Relaxed structures from a DFT study of the reaction N-H* + Ta(NMe2)5 → N-Ta(NMe2)4* + HNMe2 (first ligand exchange) on β-Si3N4(0001) with 6.0 NH2 and 6.0 NH per nm²

They can include metastable forms and reference structures, such as a clean host or a free molecule. Learned potentials proposed many of the starting structures, and made any amorphous part.

A slab (C10H75N74Si45Ta), relaxed in r2SCAN+rVV10 with the first 60 atoms held:
205
Lattice="13.1581 0 0 -6.5791 11.3953 0 0 0 30" pbc="T T F"
H 10.907 0.976 6
H 6.859 1.361 6
H 1.971 1.461 6
H 4.328 4.775 6
H 0.28 5.159 6
H 8.55 5.26 6
H -2.251 8.573 6
H 6.859 8.958 6
H 1.971 9.058 6
H 4.546 1.866 6.36
H -0.657 2.727 6.36
H 9.269 3.005 6.359
H -2.033 5.664 6.36
H 5.922 6.525 6.36
H 2.689 6.803 6.359
H 4.546 9.463 6.36
H -0.657 10.323 6.36
H -3.89 10.602 6.359
N 8.772 0 7.197
Si 10.487 0.212 7.197
Si 7.731 1.379 7.197
Si 1.52 2.207 7.197
N -0.203 2.392 7.197
N 4.609 2.426 7.197
N 8.752 2.779 7.197
N 2.193 3.798 7.197
Si 3.908 4.011 7.197
Si 1.152 5.177 7.197
Si 8.099 6.006 7.197
N -1.97 6.225 7.197
N 6.376 6.191 7.197
N 2.173 6.577 7.197
N -4.386 7.597 7.197
Si -2.672 7.809 7.197
Si 7.731 8.975 7.197
Si 1.52 9.804 7.197
N -0.203 9.989 7.197
N 4.609 10.023 7.197
N -4.406 10.375 7.197
N 4.386 0 8.649
N 10.985 1.02 8.649
N 1.97 1.372 8.649
N 6.783 1.406 8.649
Si 5.059 1.591 8.649
Si -1.152 2.42 8.649
Si 9.251 3.586 8.649
N -2.193 3.799 8.649
N 4.406 4.818 8.649
N 0.203 5.205 8.649
N 8.549 5.171 8.649
Si -1.52 5.389 8.649
Si 5.427 6.218 8.649
Si 2.672 7.384 8.649
N 4.386 7.597 8.649
N -2.173 8.617 8.649
N 1.97 8.969 8.649
N 6.782 9.003 8.649
Si 5.059 9.188 8.649
Si -1.152 10.017 8.649
Si -3.908 11.183 8.649
N 8.772 0 10.131
Si 10.493 0.2 10.102
Si 7.738 1.39 10.101
Si 1.506 2.208 10.101
N -0.219 2.391 10.094
N 4.617 2.414 10.094
N 8.76 2.792 10.094
N 2.193 3.798 10.131
Si 3.913 3.999 10.102
Si 1.159 5.189 10.102
Si 8.084 6.006 10.102
N -1.962 6.211 10.094
N 6.359 6.19 10.096
N 2.18 6.591 10.096
N -4.386 7.597 10.131
Si -2.665 7.797 10.101
Si 7.738 8.987 10.1
Si 1.506 9.804 10.102
N -0.219 9.989 10.095
N 4.617 10.009 10.095
N -4.398 10.389 10.094
N 4.388 0.001 11.649
N 10.989 1.002 11.555
N 1.954 1.376 11.555
N 6.795 1.421 11.554
Si 5.075 1.589 11.556
Si -1.163 2.407 11.555
Si 9.247 3.601 11.556
N -2.192 3.797 11.648
N 4.407 4.802 11.558
N 0.215 5.216 11.554
N 8.531 5.173 11.556
Si -1.504 5.384 11.555
Si 5.414 6.206 11.558
Si 2.663 7.4 11.561
N -2.166 8.599 11.555
N 1.952 8.974 11.558
N 6.794 9.015 11.553
Si 5.074 9.183 11.557
Si -1.162 10.005 11.557
Si -3.909 11.199 11.554
N 4.383 7.596 11.654
N -0.157 2.414 12.937
N 4.56 2.454 12.937
N 8.754 2.727 12.939
N -2.017 6.249 12.936
N 6.42 6.215 12.94
N 2.164 6.525 12.945
N -0.157 10.018 12.941
N 4.564 10.05 12.939
N -4.4 10.318 12.933
Si 10.478 0.228 13.019
Si 7.723 1.366 13.017
Si 1.537 2.206 13.018
Si 3.894 4.026 13.021
Si 1.138 5.157 13.02
Si 8.115 6.004 13.019
Si -2.683 7.821 13.015
Si 7.728 8.958 13.011
Si 1.539 9.81 13.021
N 8.773 0.004 13.183
N 2.19 3.797 13.186
N 8.772 7.593 13.178
H 4.146 1.82 13.62
H 9.509 2.683 13.622
H -0.499 3.091 13.618
H -2.436 5.616 13.617
H 2.919 6.482 13.629
H 6.081 6.891 13.623
H 4.148 9.419 13.624
H -3.645 10.272 13.616
H -0.493 10.702 13.62
N 10.919 1.126 14.43
N 6.716 1.295 14.42
N 2.098 1.368 14.423
N 4.331 4.929 14.431
N 0.125 5.069 14.418
N 8.677 5.176 14.43
N -2.245 8.728 14.418
N 6.73 8.896 14.419
N 2.11 8.987 14.429
H 1.788 0.415 14.549
H 6.051 2.044 14.549
H -1.266 8.947 14.534
H 6.068 9.649 14.545
H 11.9 1.321 14.571
H 8.365 4.226 14.569
H 5.312 5.126 14.574
H -0.54 5.813 14.57
H 1.797 8.039 14.58
H 10.481 0.799 15.28
H 7.223 1.099 15.272
H 2.033 1.895 15.282
H 3.888 4.614 15.283
H 0.596 4.808 15.272
H 8.617 5.716 15.282
H -2.654 8.394 15.28
H 7.229 8.697 15.276
H 2.058 9.531 15.28
H 1.807 6.491 16.106
H 4.937 8.49 16.315
H -0.056 9.062 16.428
H 4.279 10.122 16.466
H -0.761 10.683 16.559
H 8.97 1.372 16.709
H 3.311 7.184 16.709
C 2.379 6.723 17.017
C 4.796 9.33 17.011
C -0.569 9.745 17.106
H -0.229 6.801 17.187
H 7.487 0.589 17.299
H -1.557 9.318 17.343
H 5.801 9.697 17.276
H 2.606 5.759 17.501
C 8.456 0.977 17.6
H 11.069 0.867 17.663
N 1.616 7.583 17.904
C 0.319 6.961 18.128
N 4.052 8.94 18.184
H 8.293 1.839 18.264
H 4.947 7.014 18.268
N 0.212 9.952 18.302
N 2.662 11.343 18.255
C 10.549 0.508 18.564
H 0.45 5.971 18.59
Ta 2.136 9.404 18.674
H 5.827 0.396 18.766
H -0.301 7.569 18.785
C 4.757 7.894 18.902
H 4.605 11.167 19.053
H 10.441 1.376 19.23
C -0.49 10.825 19.225
H 5.736 8.256 19.25
H -1.433 10.363 19.554
H 4.187 7.564 19.771
H 0.116 11.029 20.109
N 2.151 9.214 20.639
H 1.231 7.325 20.655
H 3.078 11.066 20.992
C 1.621 8.068 21.351
C 2.698 10.206 21.543
H 2.4 7.588 21.96
H 0.809 8.366 22.029
H 3.52 9.786 22.138
H 1.931 10.563 22.245

A slab (C10H75N74Si45Ta), relaxed in r2SCAN+rVV10 with the first 60 atoms held:
205
Lattice="13.1581 0 0 -6.5791 11.3953 0 0 0 30" pbc="T T F"
H 10.907 0.976 6
H 6.859 1.361 6
H 1.971 1.461 6
H 4.328 4.775 6
H 0.28 5.159 6
H 8.55 5.26 6
H -2.251 8.573 6
H 6.859 8.958 6
H 1.971 9.058 6
H 4.546 1.866 6.36
H -0.657 2.727 6.36
H 9.269 3.005 6.359
H -2.033 5.664 6.36
H 5.922 6.525 6.36
H 2.689 6.803 6.359
H 4.546 9.463 6.36
H -0.657 10.323 6.36
H -3.89 10.602 6.359
N 8.772 0 7.197
Si 10.487 0.212 7.197
Si 7.731 1.379 7.197
Si 1.52 2.207 7.197
N -0.203 2.392 7.197
N 4.609 2.426 7.197
N 8.752 2.779 7.197
N 2.193 3.798 7.197
Si 3.908 4.011 7.197
Si 1.152 5.177 7.197
Si 8.099 6.006 7.197
N -1.97 6.225 7.197
N 6.376 6.191 7.197
N 2.173 6.577 7.197
N -4.386 7.597 7.197
Si -2.672 7.809 7.197
Si 7.731 8.975 7.197
Si 1.52 9.804 7.197
N -0.203 9.989 7.197
N 4.609 10.023 7.197
N -4.406 10.375 7.197
N 4.386 0 8.649
N 10.985 1.02 8.649
N 1.97 1.372 8.649
N 6.783 1.406 8.649
Si 5.059 1.591 8.649
Si -1.152 2.42 8.649
Si 9.251 3.586 8.649
N -2.193 3.799 8.649
N 4.406 4.818 8.649
N 0.203 5.205 8.649
N 8.549 5.171 8.649
Si -1.52 5.389 8.649
Si 5.427 6.218 8.649
Si 2.672 7.384 8.649
N 4.386 7.597 8.649
N -2.173 8.617 8.649
N 1.97 8.969 8.649
N 6.782 9.003 8.649
Si 5.059 9.188 8.649
Si -1.152 10.017 8.649
Si -3.908 11.183 8.649
N 8.772 0 10.131
Si 10.493 0.2 10.103
Si 7.739 1.39 10.102
Si 1.505 2.208 10.102
N -0.22 2.392 10.095
N 4.618 2.413 10.094
N 8.76 2.793 10.095
N 2.193 3.799 10.131
Si 3.914 3.998 10.101
Si 1.159 5.189 10.102
Si 8.085 6.006 10.102
N -1.962 6.211 10.095
N 6.36 6.19 10.095
N 2.181 6.59 10.095
N -4.386 7.597 10.13
Si -2.665 7.797 10.1
Si 7.738 8.987 10.101
Si 1.506 9.804 10.102
N -0.219 9.988 10.094
N 4.617 10.01 10.095
N -4.399 10.389 10.093
N 10.989 1.003 11.558
N 1.951 1.376 11.556
N 6.796 1.419 11.557
Si 5.076 1.584 11.553
Si -1.164 2.409 11.557
Si 9.245 3.602 11.558
N 4.413 4.799 11.556
N 0.216 5.219 11.557
N 8.529 5.175 11.558
Si -1.504 5.387 11.558
Si 5.415 6.206 11.557
Si 2.668 7.4 11.556
N -2.168 8.599 11.553
N 1.95 8.972 11.556
N 6.795 9.018 11.556
Si 5.076 9.185 11.557
Si -1.164 10.004 11.555
Si -3.911 11.2 11.553
N -2.193 11.394 11.644
N -2.194 3.8 11.651
N 4.387 7.597 11.651
N -0.158 2.42 12.939
N 4.559 2.444 12.934
N 8.752 2.725 12.939
N 6.42 6.219 12.941
N -2.017 6.254 12.939
N 2.182 6.516 12.936
N -0.159 10.018 12.937
N 4.561 10.05 12.939
N -4.402 10.325 12.935
Si 10.475 0.228 13.022
Si 7.722 1.362 13.022
Si 1.536 2.206 13.021
Si 3.898 4.017 13.015
Si 1.146 5.158 13.019
Si 8.115 6.008 13.021
Si -2.685 7.827 13.016
Si 7.727 8.964 13.016
Si 1.535 9.805 13.02
N 2.193 3.795 13.184
N 8.77 7.598 13.182
N 2.192 11.394 13.189
H 4.141 1.812 13.616
H 9.508 2.682 13.622
H -0.497 3.096 13.623
H -2.434 5.621 13.621
H 2.94 6.468 13.616
H 6.08 6.898 13.622
H 4.137 9.416 13.616
H -3.646 10.28 13.617
H -0.499 10.696 13.619
N 10.917 1.13 14.428
N 6.717 1.296 14.428
N 2.096 1.378 14.431
N 4.348 4.906 14.427
N 0.144 5.096 14.426
N 8.677 5.179 14.43
N -2.254 8.74 14.417
N 6.73 8.909 14.425
N 2.091 8.955 14.415
H -0.523 5.845 14.549
H 1.787 7.999 14.527
H 1.785 0.427 14.57
H 11.895 1.341 14.566
H 6.046 2.041 14.553
H 8.365 4.229 14.57
H 5.33 5.112 14.551
H -1.275 8.944 14.555
H 6.073 9.665 14.557
H 10.474 0.825 15.283
H 7.212 1.097 15.286
H 2.034 1.918 15.283
H 3.933 4.561 15.281
H 0.644 4.902 15.283
H 8.627 5.718 15.283
H -2.689 8.422 15.271
H 7.212 8.679 15.283
H 2.057 9.469 15.283
H 4.523 8.094 15.672
H 3.578 6.732 16.27
C 4.373 7.43 16.532
H 0.173 8.742 16.487
H 2.038 11.293 16.478
H -0.783 7.254 16.586
H 5.305 6.855 16.657
H 3.495 10.314 16.722
H 2.11 4.554 17.032
C -0.44 8.133 17.156
C 2.713 10.865 17.239
H -1.338 8.716 17.416
H 5.451 9.704 17.383
H 0.681 5.492 17.513
N 4.04 8.154 17.738
H 9.753 0.327 17.757
C 1.59 5.025 17.886
H 0.168 11.06 17.882
H 4.205 4.923 18.055
C 5.125 9.006 18.17
N 1.993 10.009 18.153
N 0.301 7.759 18.334
H 6.004 8.404 18.448
N 2.437 5.997 18.535
H 1.309 4.204 18.564
Ta 2.269 8.041 18.686
C 0.853 10.741 18.683
H -0.974 6.126 18.818
C 3.685 5.361 18.921
H 4.836 9.602 19.039
H 7.762 0.256 19.205
C -0.528 7.026 19.268
H 4.36 6.077 19.392
H 0.289 10.13 19.388
H 3.503 4.542 19.632
H -1.358 7.654 19.625
H 0.05 6.706 20.137
H 2.972 10.327 20.543
N 2.56 8.267 20.635
H 2.217 6.255 21.139
C 2.917 9.523 21.275
C 2.452 7.203 21.62
H 3.89 9.441 21.78
H 2.175 9.799 22.037
H 3.393 7.086 22.174
H 1.666 7.428 22.354

A slab (C10H75N74Si45Ta), relaxed in r2SCAN+rVV10 with the first 60 atoms held:
205
Lattice="13.1581 0 0 -6.5791 11.3953 0 0 0 30" pbc="T T F"
H 10.907 0.976 6
H 6.859 1.361 6
H 1.971 1.461 6
H 4.328 4.775 6
H 0.28 5.159 6
H 8.55 5.26 6
H -2.251 8.573 6
H 6.859 8.958 6
H 1.971 9.058 6
H 4.546 1.866 6.36
H -0.657 2.727 6.36
H 9.269 3.005 6.359
H -2.033 5.664 6.36
H 5.922 6.525 6.36
H 2.689 6.803 6.359
H 4.546 9.463 6.36
H -0.657 10.323 6.36
H -3.89 10.602 6.359
N 8.772 0 7.197
Si 10.487 0.212 7.197
Si 7.731 1.379 7.197
Si 1.52 2.207 7.197
N -0.203 2.392 7.197
N 4.609 2.426 7.197
N 8.752 2.779 7.197
N 2.193 3.798 7.197
Si 3.908 4.011 7.197
Si 1.152 5.177 7.197
Si 8.099 6.006 7.197
N -1.97 6.225 7.197
N 6.376 6.191 7.197
N 2.173 6.577 7.197
N -4.386 7.597 7.197
Si -2.672 7.809 7.197
Si 7.731 8.975 7.197
Si 1.52 9.804 7.197
N -0.203 9.989 7.197
N 4.609 10.023 7.197
N -4.406 10.375 7.197
N 4.386 0 8.649
N 10.985 1.02 8.649
N 1.97 1.372 8.649
N 6.783 1.406 8.649
Si 5.059 1.591 8.649
Si -1.152 2.42 8.649
Si 9.251 3.586 8.649
N -2.193 3.799 8.649
N 4.406 4.818 8.649
N 0.203 5.205 8.649
N 8.549 5.171 8.649
Si -1.52 5.389 8.649
Si 5.427 6.218 8.649
Si 2.672 7.384 8.649
N 4.386 7.597 8.649
N -2.173 8.617 8.649
N 1.97 8.969 8.649
N 6.782 9.003 8.649
Si 5.059 9.188 8.649
Si -1.152 10.017 8.649
Si -3.908 11.183 8.649
N 8.772 0 10.13
Si 10.493 0.2 10.102
Si 7.739 1.39 10.1
Si 1.506 2.208 10.102
N -0.219 2.392 10.095
N 4.616 2.413 10.093
N 8.76 2.792 10.094
N 2.193 3.799 10.131
Si 3.914 3.999 10.101
Si 1.159 5.189 10.103
Si 8.085 6.007 10.101
N -1.961 6.211 10.095
N 6.36 6.191 10.095
N 2.181 6.592 10.096
N -4.386 7.597 10.13
Si -2.665 7.797 10.101
Si 7.738 8.987 10.101
Si 1.506 9.804 10.103
N -0.218 9.987 10.095
N 4.617 10.01 10.096
N -4.4 10.389 10.094
N 10.989 1.003 11.555
N 1.953 1.377 11.556
N 6.793 1.418 11.552
Si 5.074 1.583 11.552
Si -1.162 2.408 11.557
Si 9.247 3.602 11.555
N 4.412 4.801 11.555
N 0.218 5.219 11.558
N 8.532 5.175 11.555
Si -1.503 5.386 11.558
Si 5.416 6.208 11.556
Si 2.666 7.401 11.559
N -2.168 8.599 11.554
N 1.952 8.974 11.56
N 6.794 9.016 11.555
Si 5.074 9.186 11.559
Si -1.163 10.004 11.555
Si -3.913 11.198 11.556
N -2.194 11.392 11.646
N -2.192 3.799 11.65
N 4.385 7.598 11.653
N -0.156 2.418 12.938
N 4.558 2.445 12.932
N 8.75 2.727 12.936
N 6.423 6.219 12.936
N -2.015 6.253 12.94
N 2.172 6.524 12.943
N -0.159 10.018 12.939
N 4.565 10.055 12.942
N -4.408 10.322 12.937
Si 10.475 0.232 13.02
Si 7.721 1.364 13.014
Si 1.539 2.208 13.02
Si 3.901 4.019 13.015
Si 1.145 5.159 13.023
Si 8.117 6.007 13.018
Si -2.683 7.826 13.017
Si 7.724 8.958 13.016
Si 1.536 9.808 13.023
N 8.771 0.003 13.184
N 2.196 3.798 13.187
N -4.386 7.596 13.18
H 4.144 1.812 13.616
H 9.508 2.681 13.617
H -0.497 3.093 13.621
H -2.433 5.62 13.622
H 2.927 6.487 13.627
H 6.083 6.894 13.62
H 4.155 9.423 13.629
H -3.652 10.277 13.62
H -0.498 10.697 13.62
N 10.903 1.147 14.422
N 6.718 1.296 14.421
N 2.098 1.377 14.43
N 4.371 4.905 14.423
N 0.139 5.08 14.427
N 8.677 5.177 14.427
N -2.252 8.739 14.419
N 6.723 8.884 14.423
N 2.091 8.981 14.438
H 5.358 5.099 14.526
H -1.273 8.951 14.549
H 1.781 0.428 14.569
H 11.88 1.344 14.585
H 6.054 2.045 14.554
H 8.366 4.225 14.564
H -0.529 5.824 14.567
H 1.754 8.04 14.591
H 6.066 9.638 14.564
H 10.43 0.87 15.27
H 7.228 1.099 15.271
H 2.038 1.917 15.282
H 3.977 4.548 15.282
H 0.629 4.854 15.281
H 8.618 5.713 15.281
H -2.675 8.413 15.276
H 7.222 8.668 15.276
H 2.036 9.533 15.285
H 2.988 6.436 15.995
H 4.245 8.676 16.37
H 4.674 10.391 16.35
H -0.494 7.839 16.472
H 1.377 6.647 16.699
C 2.392 6.32 16.911
H -0.111 9.511 16.917
C 4.681 9.476 16.968
H 2.37 5.241 17.142
H 7.479 0.535 17.167
H 5.74 9.237 17.153
H 9.207 0.125 17.261
H 4.936 6.675 17.329
C -0.454 8.552 17.313
H -1.489 8.678 17.667
C 8.32 0.346 17.853
N 2.96 7.078 18.003
H -0.166 6.049 18.156
C 4.324 6.635 18.242
N 3.966 9.664 18.207
H 11.158 0.294 18.429
H 8.49 1.284 18.403
N 0.413 8.087 18.367
H 4.329 5.59 18.588
N 1.434 10.644 18.741
H -0.652 11.053 18.716
C -0.074 6.84 18.919
Ta 2.258 8.782 18.863
H 4.808 7.249 19.003
C 4.566 10.734 18.979
H 5.61 10.493 19.226
H -1.072 6.977 19.361
C 0.178 10.911 19.424
H 0.592 6.469 19.7
H 4.026 10.899 19.913
H 6.834 0.435 20.022
H -0.087 10.091 20.091
H 2.907 6.418 20.632
N 2.481 8.469 20.808
C 2.821 7.187 21.399
H 2.097 10.456 21.378
C 2.374 9.502 21.823
H 3.777 7.243 21.939
H 2.054 6.871 22.12
H 3.327 9.633 22.354
H 1.614 9.238 22.572

A slab (C10H75N74Si45Ta), relaxed in r2SCAN+rVV10 with the first 60 atoms held:
205
Lattice="13.1581 0 0 -6.5791 11.3953 0 0 0 30" pbc="T T F"
H 10.907 0.976 6
H 6.859 1.361 6
H 1.971 1.461 6
H 4.328 4.775 6
H 0.28 5.159 6
H 8.55 5.26 6
H -2.251 8.573 6
H 6.859 8.958 6
H 1.971 9.058 6
H 4.546 1.866 6.36
H -0.657 2.727 6.36
H 9.268 3.005 6.359
H -2.033 5.664 6.36
H 5.922 6.525 6.36
H 2.69 6.803 6.359
H 4.546 9.463 6.36
H -0.657 10.323 6.36
H -3.89 10.602 6.359
N 8.772 0 7.197
Si 10.487 0.212 7.197
Si 7.731 1.378 7.197
Si 1.52 2.207 7.197
N -0.203 2.392 7.197
N 4.609 2.426 7.197
N 8.752 2.779 7.197
N 2.193 3.798 7.197
Si 3.908 4.011 7.197
Si 1.152 5.177 7.197
Si 8.099 6.006 7.197
N -1.97 6.225 7.197
N 6.376 6.19 7.197
N 2.173 6.577 7.197
N -4.386 7.597 7.197
Si -2.672 7.809 7.197
Si 7.731 8.975 7.197
Si 1.52 9.804 7.197
N -0.203 9.989 7.197
N 4.609 10.023 7.197
N -4.406 10.375 7.197
N 4.386 0 8.649
N 10.985 1.02 8.649
N 1.97 1.372 8.649
N 6.782 1.406 8.649
Si 5.059 1.591 8.649
Si -1.152 2.42 8.649
Si 9.251 3.586 8.649
N -2.193 3.798 8.649
N 4.406 4.818 8.649
N 0.203 5.205 8.649
N 8.549 5.171 8.649
Si -1.52 5.39 8.649
Si 5.427 6.218 8.649
Si 2.672 7.384 8.649
N 4.386 7.597 8.649
N -2.173 8.617 8.649
N 1.97 8.969 8.649
N 6.782 9.003 8.649
Si 5.059 9.188 8.649
Si -1.152 10.017 8.649
Si -3.908 11.183 8.649
N 8.772 0 10.134
Si 10.493 0.2 10.103
Si 7.738 1.39 10.102
Si 1.506 2.208 10.102
N -0.219 2.392 10.094
N 4.616 2.413 10.094
N 8.76 2.792 10.095
N 2.193 3.799 10.133
Si 3.914 3.998 10.101
Si 1.159 5.189 10.102
Si 8.085 6.006 10.102
N -1.962 6.212 10.095
N 6.36 6.191 10.095
N 2.181 6.591 10.095
N -4.387 7.597 10.132
Si -2.665 7.798 10.102
Si 7.737 8.987 10.103
Si 1.506 9.804 10.103
N -0.219 9.989 10.095
N 4.616 10.009 10.096
N -4.4 10.389 10.095
N 10.99 1.002 11.557
N 1.951 1.376 11.557
N 6.794 1.421 11.556
Si 5.074 1.584 11.553
Si -1.163 2.408 11.555
Si 9.247 3.602 11.556
N -2.192 3.799 11.648
N 4.413 4.8 11.556
N 0.216 5.22 11.556
N 8.532 5.175 11.557
Si -1.504 5.386 11.556
Si 5.417 6.207 11.557
Si 2.666 7.401 11.557
N -2.168 8.6 11.556
N 1.949 8.973 11.56
N 6.793 9.017 11.558
Si 5.073 9.185 11.559
Si -1.163 10.006 11.557
Si -3.913 11.198 11.556
N -2.195 11.394 11.646
N 4.386 7.596 11.652
N -0.155 2.425 12.935
N 4.552 2.445 12.932
N 8.757 2.725 12.937
N 6.425 6.22 12.938
N -2.017 6.253 12.937
N 2.181 6.513 12.937
N -0.159 10.024 12.939
N 4.558 10.05 12.94
N -4.406 10.322 12.939
Si 10.476 0.23 13.022
Si 7.722 1.367 13.02
Si 1.537 2.207 13.02
Si 3.899 4.02 13.015
Si 1.143 5.156 13.019
Si 8.119 6.008 13.02
Si -2.682 7.826 13.018
Si 7.723 8.96 13.02
Si 1.535 9.808 13.025
N 8.771 0.003 13.192
N 2.194 3.797 13.189
N -4.386 7.598 13.184
H 4.132 1.812 13.612
H 9.514 2.679 13.619
H -0.496 3.103 13.616
H -2.429 5.62 13.621
H 2.95 6.453 13.605
H 6.086 6.898 13.62
H 4.133 9.418 13.62
H -3.648 10.277 13.62
H -0.501 10.698 13.624
N 10.929 1.139 14.419
N 6.71 1.318 14.421
N 2.095 1.375 14.429
N 4.36 4.916 14.419
N 0.134 5.088 14.421
N 8.684 5.179 14.428
N -2.244 8.73 14.425
N 2.088 8.95 14.416
N 6.721 8.89 14.429
H 11.91 1.351 14.535
H 6.031 2.061 14.512
H 5.344 5.12 14.525
H 1.792 7.986 14.49
H 1.785 0.424 14.563
H 8.373 4.229 14.573
H -0.524 5.841 14.56
H -1.265 8.935 14.562
H 6.055 9.639 14.561
H 10.51 0.828 15.282
H 7.207 1.171 15.289
H 2.034 1.911 15.283
H 3.961 4.572 15.28
H 0.618 4.858 15.277
H 8.648 5.719 15.281
H -2.672 8.401 15.279
H 7.219 8.682 15.284
H 2.005 9.427 15.303
H 4.166 7.828 15.741
H 2.415 6.184 15.994
H 2.096 11.347 16.061
H 0.37 8.205 16.474
C 4.293 7.805 16.829
H -0.902 7.112 17.048
H 3.456 10.761 17.032
H -0.179 11.297 17.043
C 2.508 6.232 17.086
H 5.035 7.026 17.061
H -1.14 8.865 17.12
C 2.474 11.236 17.089
C -0.392 8.068 17.244
H 4.694 8.765 17.154
H 3.184 5.421 17.396
H 9.196 0.859 17.486
H 1.528 6.051 17.528
N 3.029 7.524 17.496
N 1.564 10.448 17.894
C 0.295 11.135 18.023
H 7.001 0.731 18.487
N 0.19 8.082 18.576
H -0.394 10.562 18.642
Ta 2.121 8.708 18.798
H 11.278 0.247 19.384
H -1.655 8.647 19.435
H -1.33 6.913 19.466
N 3.71 9.776 19.5
H 9.518 0.324 19.624
C -0.854 7.901 19.56
H 5.785 9.407 19.571
H 4.765 7.965 19.729
H 1.486 5.951 19.823
C 3.84 11.164 19.88
C 4.848 9.02 19.996
N 2.042 7.817 20.618
H -0.455 7.999 20.567
C 1.68 6.424 20.786
H 4.007 11.266 20.963
H 4.935 9.086 21.091
H 2.492 5.871 21.28
H 0.78 6.297 21.407
H 2.554 9.484 21.781
C 2.223 8.453 21.903
H 2.967 7.92 22.514
H 1.287 8.465 22.485
